Relaxed structures: Fm-3m AcH2(111) on Fm-3m LiCl(100)

5 cells of AcH2(111) on 6 of LiCl(100), with [1-21] along [011]; the film is strained by +3.4% and −0.5% in the plane and −0.4% along its normal. The learned potential PET-MAD placed the film on the substrate, for up to three pairs of terminations. DFT then relaxed up to 6 Å on each side of the interface, with the rest of the substrate held and the rest of the film rigid, and the same atoms of each slab alone.

The interface (20 Ac, 48 Cl, 40 H and 48 Li atoms), relaxed in r2SCAN+rVV10:
156
Lattice="-7.1879 0 0 -3.5939 -10.7818 0 0 0 44.8" pbc="T T F"
Cl -7.185 -7.19 6.5
Cl -3.591 -7.19 6.5
Cl -7.185 -3.596 6.5
Cl -3.591 -3.596 6.5
Cl -7.185 -0.003 6.5
Cl -3.591 -0.003 6.5
Li -8.982 -8.982 6.677
Li -5.388 -8.982 6.677
Li -8.982 -5.388 6.677
Li -5.388 -5.388 6.677
Li -5.388 -1.794 6.677
Li -1.794 -1.794 6.677
Li -10.773 -10.776 9.041
Li -7.179 -10.776 9.041
Li -7.179 -7.182 9.041
Li -3.585 -7.182 9.041
Li -7.179 -3.588 9.041
Li -3.585 -3.588 9.041
Cl -8.985 -8.987 9.107
Cl -5.391 -8.987 9.107
Cl -8.985 -5.393 9.107
Cl -5.391 -5.393 9.107
Cl -5.391 -1.799 9.107
Cl -1.797 -1.799 9.107
Li -8.985 -8.985 11.626
Li -5.391 -8.985 11.626
Cl -7.188 -7.188 11.626
Cl -3.594 -7.188 11.626
Li -5.391 -5.391 11.626
Li -1.797 -5.391 11.626
Cl -7.188 -3.594 11.626
Cl -3.594 -3.594 11.626
Li -5.391 -1.797 11.626
Li -1.797 -1.797 11.626
Cl -3.594 0 11.626
Cl 0 0 11.626
Cl -8.985 -8.985 14.167
Cl -5.391 -8.985 14.167
Li -7.188 -7.188 14.167
Li -3.594 -7.188 14.167
Cl -5.391 -5.391 14.167
Cl -1.797 -5.391 14.167
Li -7.188 -3.594 14.167
Li -3.594 -3.594 14.167
Cl -5.391 -1.797 14.167
Cl -1.797 -1.797 14.167
Li -3.594 0 14.167
Li 0 0 14.167
Li -8.985 -8.985 16.708
Li -5.391 -8.985 16.708
Cl -7.188 -7.188 16.708
Cl -3.594 -7.188 16.708
Li -5.391 -5.391 16.708
Li -1.797 -5.391 16.708
Cl -7.188 -3.594 16.708
Cl -3.594 -3.594 16.708
Li -5.391 -1.797 16.708
Li -1.797 -1.797 16.708
Cl -3.594 0 16.708
Cl 0 0 16.708
Cl -8.985 -8.985 19.25
Cl -5.391 -8.985 19.25
Li -7.188 -7.188 19.25
Li -3.594 -7.188 19.25
Cl -5.391 -5.391 19.25
Cl -1.797 -5.391 19.25
Li -7.188 -3.594 19.25
Li -3.594 -3.594 19.25
Cl -5.391 -1.797 19.25
Cl -1.797 -1.797 19.25
Li -3.594 0 19.25
Li 0 0 19.25
Cl -7.169 -10.779 21.796
Li -8.944 -8.99 21.828
Li -5.435 -8.947 21.794
Cl -7.194 -7.168 21.825
Cl -3.604 -7.214 21.841
Li -5.372 -5.389 21.821
Li -1.827 -5.435 21.803
Cl -7.203 -3.585 21.787
Cl -3.581 -3.607 21.803
Li -5.319 -1.795 21.831
Li -1.85 -1.804 21.759
Cl -0.013 -0.011 21.781
Li -7.186 -0.078 24.146
Li -7.155 -3.466 24.163
Cl -8.979 -9.146 24.403
Cl -5.442 -8.9 24.397
Cl -1.856 -5.516 24.405
Cl -5.413 -5.222 24.408
Cl -5.345 -1.778 24.41
Cl -1.79 -1.814 24.387
Li -3.51 -7.457 24.471
Li -7.114 -10.74 24.56
Li -7.1 -6.933 24.589
Li -3.518 -3.686 24.57
H -6.962 -10.594 26.584
H -6.993 -6.428 26.604
H -3.377 -3.915 26.589
H -3.394 -8.155 26.662
H -6.956 -1.905 26.938
Ac -9.348 -10.497 27.55
Ac -5.737 -8.409 27.601
Ac -2.151 -6.148 27.598
Ac -5.755 -4.068 27.564
Ac -2.139 -1.879 27.608
H -4.557 -10.527 28.312
H -8.2 -8.339 28.272
H -4.599 -6.22 28.276
H -8.16 -4.024 28.305
H -4.627 -1.89 28.269
H -9.4 -10.522 30.01
H -5.806 -4.035 30.023
H -5.796 -8.359 30.066
H -2.206 -6.203 30.06
H -2.192 -1.889 30.076
Ac -4.628 -10.513 30.887
Ac -8.231 -8.363 30.855
Ac -4.636 -6.199 30.859
Ac -8.224 -4.05 30.884
Ac -4.632 -1.889 30.856
H -7.073 -10.516 31.723
H -3.479 -8.36 31.723
H -7.073 -6.203 31.723
H -3.479 -4.047 31.723
H -7.073 -1.891 31.723
H -4.63 -10.512 33.452
H -8.224 -8.355 33.452
H -4.63 -6.199 33.452
H -8.224 -4.043 33.452
H -4.63 -1.886 33.452
Ac -7.055 -10.513 34.214
Ac -3.461 -8.357 34.214
Ac -7.055 -6.201 34.214
Ac -3.461 -4.044 34.214
Ac -7.054 -1.888 34.214
H -9.47 -10.512 35.09
H -5.876 -8.355 35.09
H -2.282 -6.199 35.09
H -5.876 -4.043 35.09
H -2.282 -1.886 35.09
H -7.072 -10.513 36.781
H -3.478 -8.357 36.781
H -7.072 -6.2 36.781
H -3.478 -4.044 36.781
H -7.072 -1.888 36.781
Ac -9.485 -10.513 37.58
Ac -5.891 -8.357 37.58
Ac -2.297 -6.2 37.58
Ac -5.891 -4.044 37.58
Ac -2.297 -1.888 37.58
H -4.701 -10.508 38.323
H -8.295 -8.351 38.323
H -4.701 -6.195 38.323
H -8.295 -4.039 38.323
H -4.701 -1.883 38.323

The strained slab of Fm-3m AcH2(111) alone (20 Ac and 40 H atoms), relaxed in r2SCAN+rVV10:
60
Lattice="-7.1879 0 0 -3.5939 -10.7818 0 0 0 25.6" pbc="T T F"
H -6.907 -10.525 6.917
H -3.313 -8.369 6.918
H -6.907 -6.213 6.918
H -3.313 -4.056 6.918
H -6.907 -1.9 6.916
Ac -9.33 -10.527 7.83
Ac -5.736 -8.371 7.83
Ac -2.142 -6.214 7.83
Ac -5.736 -4.058 7.83
Ac -2.142 -1.901 7.83
H -4.57 -10.527 8.525
H -8.164 -8.37 8.525
H -4.57 -6.214 8.525
H -8.164 -4.058 8.525
H -4.57 -1.901 8.525
H -9.356 -10.527 10.261
H -5.762 -8.371 10.261
H -2.168 -6.214 10.261
H -5.762 -4.058 10.261
H -2.168 -1.902 10.261
Ac -4.595 -10.529 11.095
Ac -8.189 -8.372 11.094
Ac -4.595 -6.216 11.094
Ac -8.189 -4.059 11.095
Ac -4.595 -1.903 11.095
H -7.027 -10.53 11.947
H -3.433 -8.373 11.947
H -7.027 -6.217 11.947
H -3.433 -4.06 11.947
H -7.027 -1.904 11.947
H -4.584 -10.525 13.676
H -8.178 -8.369 13.676
H -4.584 -6.213 13.676
H -8.178 -4.056 13.676
H -4.584 -1.9 13.676
Ac -7.009 -10.527 14.438
Ac -3.415 -8.37 14.438
Ac -7.009 -6.214 14.438
Ac -3.415 -4.058 14.438
Ac -7.009 -1.901 14.438
H -9.424 -10.525 15.314
H -5.83 -8.369 15.314
H -2.237 -6.213 15.314
H -5.83 -4.056 15.314
H -2.237 -1.9 15.314
H -7.027 -10.527 17.005
H -3.433 -8.37 17.005
H -7.027 -6.214 17.005
H -3.433 -4.058 17.005
H -7.027 -1.901 17.005
Ac -9.439 -10.527 17.804
Ac -5.846 -8.37 17.804
Ac -2.252 -6.214 17.804
Ac -5.846 -4.058 17.804
Ac -2.252 -1.901 17.804
H -4.655 -10.521 18.547
H -8.249 -8.365 18.547
H -4.655 -6.209 18.547
H -8.249 -4.052 18.547
H -4.655 -1.896 18.547
